Relaxed surfaces of UPtAl (P-62m)

Miller indices refer to the conventional cell with roughly a = 7.1 Å, c = 4.1 Å. A slab's termination, or an adsorbate's site, needn't be the most stable one. Unless it was free, the lattice is the bulk crystal's, which may come from another functional.

A (0001) slab with Al18Pt8 beyond the crystal's formula (Al30Pt20U12), relaxed in r2SCAN:
62
Lattice="7.1063 0 0 0 12.206 0 0 0 27.8065" pbc="T T F"
Pt 0.003 0 8.15
Pt 3.556 6.103 8.15
Al 4.483 0 8.394
Al 1.311 2.254 8.393
Al 4.865 3.849 8.393
Al 0.93 6.103 8.394
Al 4.865 8.357 8.393
Al 1.311 9.952 8.393
Pt 3.549 2.041 9.526
Pt 7.102 4.062 9.526
Pt 7.102 8.144 9.526
Pt 3.549 10.165 9.526
Al 1.906 0 9.778
Al 6.156 1.624 9.783
Al 2.603 4.479 9.783
Al 5.459 6.103 9.778
Al 2.603 7.727 9.783
Al 6.156 10.582 9.783
Pt 0.012 0 11.757
Pt 3.565 6.103 11.757
U 4.137 0 11.891
U 1.493 2.576 11.895
U 5.046 3.527 11.895
U 0.584 6.103 11.891
U 5.046 8.679 11.895
U 1.493 9.63 11.895
Al 1.66 0 13.903
Al 6.288 1.415 13.903
Pt 3.53 2.038 13.903
Pt 7.083 4.065 13.903
Al 2.735 4.688 13.903
Al 5.214 6.103 13.903
Al 2.735 7.518 13.903
Pt 7.083 8.141 13.903
Pt 3.53 10.168 13.903
Al 6.288 10.791 13.903
U 4.137 0 15.915
U 1.493 2.576 15.911
U 5.046 3.527 15.911
U 0.584 6.103 15.915
U 5.046 8.679 15.911
U 1.493 9.63 15.911
Pt 0.012 0 16.049
Pt 3.565 6.103 16.049
Al 1.906 0 18.029
Al 6.156 1.624 18.024
Al 2.603 4.479 18.024
Al 5.459 6.103 18.029
Al 2.603 7.727 18.024
Al 6.156 10.582 18.024
Pt 3.549 2.041 18.281
Pt 7.102 4.062 18.281
Pt 7.102 8.144 18.281
Pt 3.549 10.165 18.281
Al 4.483 0 19.413
Al 1.311 2.254 19.413
Al 4.865 3.849 19.413
Al 0.93 6.103 19.413
Al 4.865 8.357 19.413
Al 1.311 9.952 19.413
Pt 0.003 0 19.656
Pt 3.556 6.103 19.656

A (0001) slab with Al6Pt2 beyond the crystal's formula (Al24Pt20U18, net moment 7.4 μB), relaxed in r2SCAN:
62
Lattice="7.1063 0 0 0 12.206 0 0 0 27.8065" pbc="T T F"
U 5.022 3.39 7.749
U 5.022 8.816 7.749
U 0.682 6.103 7.763
Pt 3.693 6.103 7.921
Pt 6.981 0 8.069
Al 1.261 2.304 8.299
Al 1.261 9.902 8.299
Al 4.425 0 8.369
Pt 3.467 2.014 9.639
Pt 3.467 10.192 9.639
Al 1.792 0 9.725
Pt 7.094 4.058 9.691
Al 2.679 4.582 9.708
Al 2.679 7.624 9.708
Pt 7.094 8.148 9.691
Al 5.316 6.103 9.777
Al 6.229 1.495 9.905
Al 6.229 10.711 9.905
Pt 0.067 0 11.834
U 5.034 3.561 11.841
U 0.555 6.103 11.825
Pt 3.571 6.103 11.793
U 5.034 8.645 11.841
U 4.142 0 11.914
U 1.553 2.623 11.876
U 1.553 9.583 11.876
Al 1.692 0 13.918
Al 6.294 1.427 13.902
Pt 3.545 2.044 13.923
Pt 7.099 4.059 13.884
Al 2.741 4.676 13.904
Al 5.245 6.103 13.889
Al 2.741 7.53 13.904
Pt 7.099 8.147 13.884
Pt 3.545 10.162 13.923
Al 6.294 10.779 13.902
U 5.106 3.48 15.93
U 0.589 6.103 15.893
U 5.106 8.726 15.93
Pt 0.018 0 16.013
U 4.109 0 15.981
U 1.481 2.542 15.965
Pt 3.62 6.103 15.973
U 1.481 9.664 15.965
Al 2.676 4.608 17.901
Al 2.676 7.598 17.901
Al 1.763 0 18.029
Al 6.232 1.521 18.099
Pt 3.541 2.045 18.115
Al 5.346 6.103 18.081
Pt 3.541 10.161 18.115
Al 6.232 10.685 18.099
Pt 7.02 4.089 18.168
Pt 7.02 8.117 18.168
Al 0.872 6.103 19.437
Al 4.814 3.799 19.507
Al 4.814 8.407 19.507
Pt 3.428 6.103 19.738
Pt 0.14 0 19.886
U 4.235 0 20.044
U 1.468 2.713 20.057
U 1.468 9.493 20.057

A (0001) slab with Al6U4 beyond the crystal's formula (Al18Pt12U16, net moment 9 μB), relaxed in r2SCAN:
46
Lattice="7.1063 0 0 0 12.206 0 0 0 23.6777" pbc="T T F"
Al 2.621 7.657 7.722
Al 6.213 10.621 7.706
Al 6.401 1.14 7.832
Al 2.853 4.968 7.849
Al 5.137 6.409 7.818
Al 1.626 11.901 7.801
Pt 7.081 8.187 7.903
Pt 3.57 10.077 7.902
U 3.579 2.086 8.202
U 7.097 4.06 8.172
U 1.474 2.557 9.57
U 5.061 3.614 9.58
U 4.104 0.033 9.66
U 0.575 6.047 9.729
Pt 3.54 6.348 9.945
U 5.08 8.753 9.918
U 1.511 9.537 9.908
Pt 0 11.973 9.9
Al 6.232 1.465 11.657
Pt 3.527 2.054 11.702
Al 2.699 4.643 11.694
Al 1.741 0.006 11.813
Pt 7.094 4.048 11.762
Al 5.294 6.109 11.865
Pt 3.54 10.151 11.915
Al 2.679 7.568 12.021
Pt 7.081 8.157 11.975
Al 6.252 10.746 11.983
Pt 7.093 0.245 13.733
U 1.527 2.65 13.76
U 5.064 3.434 13.77
Pt 3.554 5.87 13.778
U 4.128 12.15 13.949
U 0.551 6.136 14.018
U 5.028 8.66 14.108
U 1.508 9.717 14.098
U 0.025 8.189 15.476
U 3.544 10.163 15.505
Pt 3.528 2.084 15.775
Pt 0.017 3.974 15.776
Al 2.848 7.243 15.846
Al 6.407 11.071 15.829
Al 1.583 0.306 15.859
Al 5.18 5.798 15.876
Al 6.174 1.554 15.955
Al 2.66 4.518 15.972

A (0001) slab with Pt4U6 beyond the crystal's formula (Al12Pt16U18, net moment 19.5 μB), relaxed in r2SCAN:
46
Lattice="7.1063 0 0 0 12.206 0 0 0 23.6777" pbc="T T F"
U 5.34 6.333 6.989
U 2.734 4.714 7.135
U 6.173 1.427 7.152
Al 2.664 7.813 7.593
Al 6.275 10.566 7.621
Al 1.741 11.992 7.618
Pt 3.38 1.83 7.807
Pt 7.105 4.095 7.812
Pt 0.127 8.17 7.837
Pt 3.667 10.199 7.832
Pt 7.036 0.025 9.711
Pt 3.569 6.138 9.679
U 1.481 2.487 9.771
U 4.997 3.595 9.762
U 0.631 6.121 9.782
U 5.009 8.675 9.835
U 4.125 12.144 9.825
U 1.459 9.704 9.856
Al 6.267 1.428 11.812
Pt 3.543 2.013 11.818
Pt 7.096 4.04 11.775
Al 2.712 4.685 11.793
Al 5.203 6.104 11.807
Al 1.65 0.001 11.871
Al 2.714 7.531 11.865
Pt 7.097 8.116 11.859
Pt 3.543 10.143 11.903
Al 6.265 10.788 11.885
U 1.456 2.572 13.843
U 5.012 3.601 13.822
U 4.184 0.018 13.896
U 0.572 6.041 13.853
U 5.034 8.59 13.907
U 1.444 9.698 13.916
Pt 0.016 0.035 13.998
Pt 3.483 6.128 13.967
Pt 3.68 2.067 15.84
Pt 0.114 4.096 15.845
Pt 6.933 7.933 15.871
Pt 3.552 10.198 15.866
Al 6.218 1.71 16.085
Al 2.722 4.463 16.057
Al 5.295 5.889 16.06
U 2.62 7.53 16.526
U 6.287 10.816 16.543
U 1.787 0.23 16.688

A (0001) slab with Al4Pt4 beyond the crystal's formula (Al22Pt22U18, net moment 1.3 μB), relaxed in r2SCAN:
62
Lattice="7.1063 0 0 0 12.206 0 0 0 27.8065" pbc="T T F"
Al 2.707 4.759 7.643
Al 2.652 7.57 7.643
Al 5.18 6.214 7.669
Pt 3.14 2.14 7.828
Al 6.268 10.578 7.842
Al 1.848 12.046 7.792
Pt 0.073 4.529 7.863
Pt 7.067 8.106 7.889
Pt 3.653 10.083 7.883
U 5.006 3.548 9.645
U 4.179 0.071 9.742
U 1.372 2.597 9.73
Pt 0.096 12.101 9.733
Pt 3.577 6.089 9.841
U 0.614 6.156 9.848
U 5.019 8.606 9.844
U 1.551 9.589 9.816
Al 1.715 0.018 11.804
Al 6.267 1.416 11.793
Pt 3.537 2.058 11.796
Pt 7.08 4.02 11.831
Al 2.724 4.623 11.825
Al 6.273 10.787 11.829
Al 5.239 6.045 11.853
Al 2.739 7.511 11.891
Pt 7.104 8.14 11.886
Pt 3.546 10.179 11.86
Pt 0.053 0.006 13.903
U 4.098 0.01 13.903
U 1.521 2.548 13.903
U 5.054 3.47 13.903
U 0.587 6.044 13.903
Pt 3.59 6.05 13.903
U 5.055 8.67 13.903
U 1.5 9.646 13.903
Al 2.739 7.511 15.915
Pt 7.104 8.14 15.921
Pt 3.546 10.179 15.947
Al 1.715 0.018 16.003
Al 6.267 1.416 16.013
Pt 3.537 2.058 16.01
Pt 7.08 4.02 15.975
Al 2.724 4.623 15.981
Al 5.239 6.045 15.953
Al 6.273 10.787 15.977
Pt 3.577 6.089 17.966
U 0.614 6.156 17.958
U 5.019 8.606 17.962
U 1.551 9.589 17.991
U 4.179 0.071 18.065
U 1.372 2.597 18.076
Pt 0.096 12.101 18.074
U 5.006 3.548 18.162
Pt 0.073 4.529 19.943
Pt 7.067 8.106 19.918
Pt 3.653 10.083 19.923
Pt 3.14 2.14 19.979
Al 6.268 10.578 19.965
Al 1.848 12.046 20.015
Al 5.18 6.214 20.138
Al 2.707 4.759 20.163
Al 2.652 7.57 20.163

A (0001) slab with Al2Pt4 beyond the crystal's formula (Al20Pt22U18, net moment 2.2 μB), relaxed in r2SCAN:
60
Lattice="7.1063 0 0 0 12.206 0 0 0 27.8065" pbc="T T F"
Al 2.708 4.725 7.634
Al 2.708 7.481 7.634
Al 5.189 6.103 7.668
Pt 3.166 2.167 7.843
Pt 3.166 10.039 7.843
Al 1.713 0 7.929
Pt 0.09 4.424 7.9
Pt 0.09 7.782 7.9
U 4.245 0 9.666
U 5.026 3.493 9.68
U 5.026 8.713 9.68
U 1.429 2.606 9.806
Pt 3.63 6.103 9.835
U 1.429 9.6 9.806
Pt 0.104 0 9.871
U 0.622 6.103 9.876
Al 1.774 0 11.812
Al 6.269 1.434 11.843
Pt 3.55 2.04 11.811
Al 5.248 6.103 11.843
Pt 3.55 10.166 11.811
Al 6.269 10.772 11.843
Pt 0.004 4.045 11.867
Al 2.763 4.662 11.85
Al 2.763 7.544 11.85
Pt 0.004 8.161 11.867
Pt 0.09 0 13.903
U 4.131 0 13.903
U 1.573 2.588 13.903
U 5.061 3.516 13.903
U 0.547 6.103 13.903
Pt 3.594 6.103 13.903
U 5.061 8.69 13.903
U 1.573 9.618 13.903
Pt 0.004 4.045 15.939
Pt 0.004 8.161 15.939
Al 1.774 0 15.995
Al 6.269 1.434 15.964
Pt 3.55 2.04 15.996
Al 2.763 4.662 15.956
Al 5.248 6.103 15.963
Al 2.763 7.544 15.956
Pt 3.55 10.166 15.996
Al 6.269 10.772 15.964
Pt 0.104 0 17.936
U 0.622 6.103 17.93
U 1.429 2.606 18
Pt 3.63 6.103 17.972
U 1.429 9.6 18
U 4.245 0 18.14
U 5.026 3.493 18.127
U 5.026 8.713 18.127
Al 1.713 0 19.878
Pt 0.09 4.424 19.907
Pt 0.09 7.782 19.907
Pt 3.166 2.167 19.963
Pt 3.166 10.039 19.963
Al 5.189 6.103 20.139
Al 2.708 4.725 20.172
Al 2.708 7.481 20.172
